Relaxed point defects in HfSe2 (P-3m1)

Each is one defect in a periodic cell, named by the atoms that it adds and removes. Nearby atoms may have rearranged, and its site needn't be the most stable one. Unless it was free, the lattice is the bulk crystal's, which may come from another functional.

One interstitial Zr atom (Hf18Se36Zr, charge +4), loosely relaxed in r2SCAN+rVV10:
55
Lattice="11.2552 0 0 5.6276 9.7473 0 0 0 12.4142" pbc="T T T"
Hf 5.626 3.28 0.067
Se 3.734 2.179 1.544
Se 7.522 2.174 1.543
Se 11.247 2.151 1.5
Se 9.354 5.428 1.53
Se 13.145 5.431 1.532
Se 7.468 8.696 1.489
Se 11.255 8.691 1.519
Se 15.032 8.7 1.499
Se 5.626 5.457 1.564
Zr 11.258 0.021 3.102
Se 11.262 4.332 4.637
Se 9.368 7.615 4.646
Se 13.153 7.612 4.64
Se 1.863 1.09 4.696
Se 5.634 1.09 4.673
Se 9.412 1.093 4.707
Se 3.746 4.359 4.661
Se 7.528 4.362 4.666
Se 5.637 7.627 4.694
Hf 11.265 6.515 6.125
Hf 5.635 3.274 6.215
Hf 13.137 3.339 6.249
Hf 9.39 3.346 6.254
Hf 7.577 6.483 6.253
Hf 14.943 6.474 6.257
Hf 9.443 9.733 6.265
Hf 13.058 9.726 6.265
Hf 11.247 0.012 6.515
Se 3.734 2.18 7.749
Se 7.53 2.171 7.745
Se 5.63 5.465 7.745
Se 11.268 2.235 7.823
Se 9.418 5.456 7.793
Se 13.102 5.456 7.791
Se 11.261 8.638 7.8
Se 7.554 8.66 7.826
Se 14.967 8.653 7.827
Se 1.922 1.136 10.78
Se 9.332 1.13 10.781
Se 5.625 1.151 10.814
Se 3.78 4.332 10.82
Se 7.475 4.336 10.811
Se 5.62 7.549 10.782
Se 11.256 4.323 10.851
Se 9.355 7.61 10.863
Se 13.154 7.603 10.861
Hf 11.267 0.025 12.087
Hf 3.825 0.056 12.344
Hf 7.447 0.053 12.344
Hf 1.935 3.316 12.347
Hf 9.315 3.309 12.35
Hf 7.493 6.442 12.357
Hf 3.754 6.45 12.363
Hf 11.251 6.51 12.392

One interstitial Zr atom (Hf18Se36Zr, charge +2), loosely relaxed in r2SCAN+rVV10:
55
Lattice="11.2552 0 0 5.6276 9.7473 0 0 0 12.4142" pbc="T T T"
Hf 11.246 6.492 0.013
Hf 5.61 3.244 0.059
Se 9.336 5.387 1.521
Se 13.133 5.394 1.528
Se 7.537 8.642 1.549
Se 11.239 8.674 1.529
Se 7.503 2.148 1.553
Se 3.728 2.151 1.556
Se 11.247 2.212 1.56
Se 5.615 5.426 1.554
Se 14.943 8.634 1.559
Zr 16.871 9.738 3.098
Se 1.916 1.095 4.637
Se 9.318 1.09 4.641
Se 11.243 4.304 4.642
Se 5.612 7.515 4.639
Se 9.352 7.582 4.634
Se 13.128 7.577 4.64
Se 5.62 1.058 4.665
Se 3.726 4.335 4.66
Se 7.521 4.34 4.669
Hf 11.243 6.489 6.135
Hf 5.612 3.241 6.18
Hf 13.118 3.277 6.236
Hf 9.4 9.708 6.24
Hf 9.374 3.283 6.255
Hf 7.544 6.475 6.255
Hf 14.945 6.473 6.254
Hf 13.077 9.704 6.252
Hf 16.867 9.734 6.258
Se 7.5 2.145 7.744
Se 3.735 2.153 7.742
Se 5.614 5.419 7.739
Se 11.248 2.154 7.768
Se 9.393 5.417 7.781
Se 13.087 5.419 7.767
Se 11.243 8.618 7.773
Se 7.494 8.654 7.777
Se 14.998 8.652 7.783
Se 1.861 1.074 10.825
Se 5.618 1.112 10.837
Se 9.361 1.074 10.826
Se 3.764 4.312 10.839
Se 7.467 4.31 10.833
Se 5.612 7.58 10.837
Se 11.248 4.313 10.871
Se 9.354 7.586 10.863
Se 13.124 7.574 10.864
Hf 3.781 0.026 12.356
Hf 7.46 0.019 12.365
Hf 9.321 3.248 12.353
Hf 1.912 3.25 12.354
Hf 7.484 6.447 12.352
Hf 3.745 6.454 12.369
Hf 16.869 9.744 12.351

One interstitial Zr atom (Hf18Se36Zr, charge +3, atomic moments summing to 0.7 μB), relaxed in r2SCAN+rVV10:
55
Lattice="11.2552 0 0 5.6276 9.7473 0 0 0 12.4142" pbc="T T T"
Hf 5.625 3.263 0.063
Se 11.256 2.21 1.53
Se 9.36 5.418 1.528
Se 13.138 5.424 1.533
Se 5.629 5.457 1.541
Se 7.521 8.68 1.519
Se 11.254 8.698 1.525
Se 14.983 8.677 1.525
Se 3.734 2.175 1.552
Se 7.523 2.174 1.552
Zr 11.257 0.022 3.095
Se 9.361 7.61 4.646
Se 13.158 7.613 4.641
Se 1.902 1.11 4.668
Se 5.634 1.092 4.671
Se 9.367 1.106 4.671
Se 11.256 4.331 4.652
Se 3.746 4.361 4.659
Se 7.533 4.368 4.665
Se 5.629 7.583 4.66
Hf 11.267 6.524 6.129
Hf 5.635 3.276 6.2
Hf 13.142 3.32 6.242
Hf 9.38 3.32 6.255
Hf 7.557 6.493 6.255
Hf 14.957 6.484 6.255
Hf 9.429 9.737 6.253
Hf 13.075 9.734 6.258
Hf 11.25 0.014 6.381
Se 3.75 2.181 7.747
Se 7.514 2.171 7.753
Se 11.265 2.209 7.793
Se 5.626 5.453 7.752
Se 9.414 5.452 7.776
Se 13.103 5.451 7.776
Se 11.26 8.648 7.787
Se 7.531 8.673 7.801
Se 14.991 8.667 7.8
Se 1.896 1.118 10.807
Se 5.627 1.141 10.819
Se 9.356 1.114 10.806
Se 3.788 4.335 10.83
Se 7.47 4.335 10.824
Se 5.623 7.577 10.819
Se 11.259 4.333 10.864
Se 9.37 7.617 10.855
Se 13.139 7.609 10.859
Hf 11.263 0.027 12.227
Hf 3.814 0.055 12.349
Hf 7.458 0.053 12.354
Hf 1.934 3.301 12.352
Hf 9.322 3.295 12.352
Hf 3.742 6.466 12.365
Hf 7.508 6.461 12.353
Hf 11.253 6.517 12.407

One interstitial Zr atom (Hf18Se36Zr, charge +4), relaxed in HSE06:
55
Lattice="11.2552 0 0 5.6276 9.7473 0 0 0 12.4142" pbc="T T T"
Hf 5.627 3.274 0.076
Se 3.732 2.171 1.539
Se 7.524 2.164 1.537
Se 11.249 2.15 1.505
Se 9.36 5.424 1.524
Se 13.139 5.43 1.526
Se 5.624 5.463 1.546
Se 7.465 8.697 1.498
Se 11.256 8.697 1.516
Se 15.036 8.703 1.509
Zr 11.258 0.023 3.096
Se 13.156 7.617 4.65
Se 1.852 1.084 4.686
Se 5.631 1.092 4.676
Se 9.422 1.088 4.696
Se 11.262 4.325 4.65
Se 3.749 4.356 4.666
Se 7.526 4.361 4.669
Se 5.636 7.64 4.689
Se 9.364 7.622 4.655
Hf 11.263 6.516 6.117
Hf 5.637 3.274 6.211
Hf 9.384 3.344 6.247
Hf 13.144 3.336 6.241
Hf 7.577 6.48 6.245
Hf 14.942 6.47 6.248
Hf 9.442 9.74 6.257
Hf 13.059 9.733 6.255
Hf 11.249 0.016 6.504
Se 3.736 2.181 7.738
Se 7.531 2.17 7.735
Se 5.629 5.469 7.728
Se 11.268 2.24 7.805
Se 9.424 5.456 7.779
Se 13.094 5.455 7.775
Se 11.261 8.636 7.78
Se 7.554 8.66 7.808
Se 14.967 8.653 7.806
Se 1.919 1.134 10.801
Se 9.334 1.127 10.798
Se 5.626 1.152 10.831
Se 3.792 4.332 10.835
Se 7.465 4.332 10.827
Se 5.62 7.549 10.802
Se 11.256 4.32 10.878
Se 9.355 7.615 10.873
Se 13.151 7.605 10.87
Hf 11.265 0.024 12.105
Hf 7.447 0.047 12.35
Hf 3.825 0.053 12.351
Hf 1.943 3.317 12.357
Hf 9.31 3.307 12.36
Hf 7.502 6.442 12.362
Hf 3.744 6.453 12.368
Hf 11.25 6.514 12.397

One interstitial Zr atom (Hf18Se36Zr, charge +3, atomic moments summing to 0.7 μB), relaxed in HSE06:
55
Lattice="11.2552 0 0 5.6276 9.7473 0 0 0 12.4142" pbc="T T T"
Hf 5.626 3.267 0.067
Se 3.736 2.175 1.547
Se 7.524 2.17 1.545
Se 11.257 2.194 1.526
Se 9.356 5.423 1.52
Se 13.142 5.429 1.525
Se 5.628 5.457 1.543
Se 7.513 8.686 1.525
Se 11.254 8.695 1.519
Se 14.993 8.684 1.533
Zr 11.258 0.021 3.096
Se 9.364 7.615 4.649
Se 13.153 7.613 4.644
Se 1.894 1.105 4.661
Se 5.633 1.093 4.674
Se 9.373 1.1 4.668
Se 11.258 4.331 4.651
Se 3.744 4.358 4.668
Se 7.533 4.365 4.674
Se 5.629 7.594 4.666
Hf 11.264 6.521 6.126
Hf 5.634 3.274 6.198
Hf 13.136 3.32 6.239
Hf 9.43 9.738 6.249
Hf 9.389 3.325 6.251
Hf 7.568 6.493 6.251
Hf 14.945 6.484 6.251
Hf 13.07 9.729 6.253
Hf 11.255 0.023 6.372
Se 3.742 2.181 7.736
Se 7.523 2.168 7.735
Se 5.626 5.463 7.729
Se 11.266 2.211 7.791
Se 9.422 5.453 7.774
Se 13.092 5.45 7.773
Se 11.256 8.638 7.781
Se 7.529 8.674 7.789
Se 14.995 8.671 7.785
Se 1.893 1.116 10.821
Se 5.63 1.149 10.827
Se 9.358 1.113 10.819
Se 3.796 4.337 10.836
Se 7.465 4.335 10.83
Se 5.622 7.575 10.818
Se 11.26 4.325 10.878
Se 9.363 7.618 10.872
Se 13.145 7.606 10.87
Hf 11.26 0.018 12.235
Hf 7.457 0.049 12.358
Hf 3.816 0.057 12.354
Hf 1.941 3.303 12.356
Hf 9.318 3.296 12.356
Hf 3.75 6.468 12.369
Hf 7.499 6.461 12.357
Hf 11.253 6.515 12.409

One interstitial Zr atom (Hf18Se36Zr, charge +2), relaxed in HSE06:
55
Lattice="11.2552 0 0 5.6276 9.7473 0 0 0 12.4142" pbc="T T T"
Hf 11.245 6.491 0.013
Hf 5.613 3.245 0.06
Se 9.335 5.391 1.515
Se 13.133 5.397 1.521
Se 11.238 8.672 1.523
Se 7.505 2.148 1.551
Se 3.73 2.15 1.551
Se 11.25 2.208 1.559
Se 5.617 5.427 1.551
Se 7.538 8.644 1.559
Se 14.948 8.637 1.564
Zr 16.87 9.737 3.097
Se 1.91 1.091 4.628
Se 9.32 1.085 4.634
Se 11.243 4.303 4.644
Se 5.609 7.521 4.636
Se 9.351 7.583 4.639
Se 13.127 7.577 4.645
Se 5.62 1.059 4.672
Se 3.724 4.332 4.669
Se 7.521 4.339 4.676
Hf 11.241 6.486 6.133
Hf 5.613 3.241 6.181
Hf 13.113 3.276 6.235
Hf 9.399 9.708 6.238
Hf 13.076 9.7 6.25
Hf 16.868 9.737 6.232
Hf 9.378 3.283 6.251
Hf 7.547 6.476 6.252
Hf 14.938 6.473 6.251
Se 7.504 2.142 7.732
Se 3.73 2.152 7.733
Se 5.612 5.426 7.726
Se 11.248 2.149 7.758
Se 9.4 5.418 7.776
Se 13.077 5.419 7.766
Se 11.239 8.609 7.769
Se 7.489 8.659 7.761
Se 15.003 8.656 7.766
Se 1.855 1.072 10.84
Se 5.62 1.122 10.839
Se 9.368 1.07 10.845
Se 3.778 4.313 10.839
Se 7.458 4.31 10.833
Se 5.609 7.582 10.849
Se 11.248 4.305 10.883
Se 9.351 7.588 10.874
Se 13.13 7.575 10.875
Hf 3.783 0.029 12.357
Hf 7.458 0.02 12.369
Hf 1.921 3.254 12.356
Hf 9.314 3.252 12.355
Hf 7.479 6.448 12.355
Hf 3.748 6.452 12.373
Hf 16.872 9.74 12.376
